Relaxed structures from a DFT study of one Mg atom on free-standing monolayer h-BN with a divacancy

They can include metastable forms and reference structures, such as a clean host or a free molecule. Learned potentials proposed many of the starting structures, and made any amorphous part.

A slab (35 B, 1 Mg and 35 N atoms), relaxed in r2SCAN+rVV10:
71
Lattice="14.9964 0 0 -7.4982 12.9873 0 0 0 14" pbc="T T F"
N 1.881 6.129 6.345
B 0.627 6.848 6.331
N -1.87 8.292 6.326
N 0.63 8.293 6.297
N 3.13 8.292 6.346
B -0.617 9.014 6.309
B 1.88 9.018 6.331
N -0.619 10.459 6.326
B 6.879 0.36 6.443
B 1.873 4.688 6.431
N -3.126 6.134 6.446
N -0.624 6.132 6.384
N 4.38 6.129 6.415
B -1.872 6.847 6.38
B 10.625 6.848 6.443
B 3.128 6.851 6.36
N -4.369 8.296 6.404
B -3.114 9.006 6.36
B 4.374 9.02 6.431
N -3.11 10.453 6.368
N 1.875 10.46 6.384
B -1.859 11.179 6.36
B 0.631 11.184 6.38
N -1.871 12.622 6.404
N 0.622 12.626 6.446
B 4.387 0.355 6.464
N 4.365 1.79 6.498
N 6.872 1.802 6.491
B 5.624 2.521 6.486
N 3.116 3.942 6.481
N 0.633 3.984 6.516
N 5.622 3.963 6.486
N 8.122 3.968 6.548
B -0.631 4.691 6.524
B 4.369 4.678 6.455
B 6.875 4.688 6.502
N 6.876 6.136 6.486
N 9.373 6.133 6.491
B 5.631 6.863 6.455
B 8.126 6.855 6.486
N 5.642 8.316 6.481
N 8.129 8.311 6.498
B 9.383 9.009 6.464
N 4.364 10.445 6.517
N -5.601 10.464 6.506
B -4.34 11.163 6.454
B 3.12 11.187 6.525
N -4.365 12.605 6.506
B 9.37 0.359 6.582
N 9.374 1.803 6.645
B 3.105 2.493 6.552
B 8.13 2.522 6.558
N 10.623 3.966 6.644
B 9.378 4.683 6.558
B 11.871 4.691 6.581
B 6.891 9.051 6.553
B 1.9 0.292 6.665
N 1.836 1.737 6.7
N -1.883 3.988 6.668
N 6.911 10.527 6.7
B 8.195 11.194 6.665
N 3.102 12.622 6.668
B 10.64 2.514 6.758
B 0.587 2.573 6.835
B 5.563 11.191 6.835
B 11.849 0.326 7
N 11.874 1.802 6.983
B 13.139 2.561 6.999
N -0.593 1.991 7.273
N 5.476 12.504 7.273
Mg 14.696 0.173 7.703

A slab (35 B and 35 N atoms), relaxed in r2SCAN+rVV10:
70
Lattice="14.9964 0 0 -7.4982 12.9873 0 0 0 14" pbc="T T F"
N -0.711 1.881 6.934
N 5.513 12.662 6.936
B 1.805 0.135 7.04
B 9.352 0.377 7.033
B 11.83 0.424 6.993
N 1.807 1.63 7.027
N 9.331 1.821 7.046
N 11.799 1.845 7.02
B 0.595 2.414 6.993
B 3.066 2.432 7.038
B 13.046 2.529 6.992
B 10.565 2.558 7.039
N 0.606 3.901 7
N 3.093 3.903 7.027
N -1.902 3.977 7.007
N 10.586 3.995 7.045
B 1.857 4.64 7.012
B -0.63 4.656 7.005
B 4.345 4.668 7.036
B 11.848 4.699 7.031
N -3.127 6.137 7.042
N -0.613 6.106 7.018
N 1.881 6.101 7.011
N 4.376 6.131 7.028
B -1.86 6.834 7.035
B 0.638 6.832 7.016
B 3.131 6.85 7.016
B 5.628 6.889 7.036
N -1.847 8.276 7.046
N 0.652 8.281 7.022
N 3.154 8.307 7.012
N 5.664 8.356 7.027
B -0.596 9.002 7.038
B 1.9 9.018 7.017
B 4.408 9.058 7.012
B 6.925 9.115 7.038
N -0.593 10.447 7.046
N 1.903 10.465 7.019
N 4.422 10.511 7.001
N 6.989 10.607 7.028
B 0.649 11.18 7.036
B 3.15 11.204 7.007
B 5.704 11.264 6.995
B 8.284 11.355 7.04
N 0.62 12.626 7.044
N 3.103 12.645 7.009
B 4.372 0.333 7.061
B 6.866 0.357 7.057
N 4.346 1.771 7.055
N 6.845 1.803 7.06
B 5.592 2.516 7.057
B 8.086 2.539 7.056
N 5.599 3.963 7.052
N 8.093 3.985 7.06
B 6.847 4.705 7.055
B 9.342 4.714 7.056
N 6.865 6.156 7.051
N 9.359 6.157 7.059
B 8.115 6.886 7.056
B 10.622 6.861 7.055
N -4.357 8.3 7.062
N 8.137 8.337 7.055
B -3.092 8.995 7.059
B 9.395 9.034 7.06
N -3.075 10.433 7.066
N -5.574 10.473 7.06
B -4.308 11.144 7.065
B -1.839 11.167 7.06
N -4.359 12.576 7.06
N -1.869 12.61 7.063
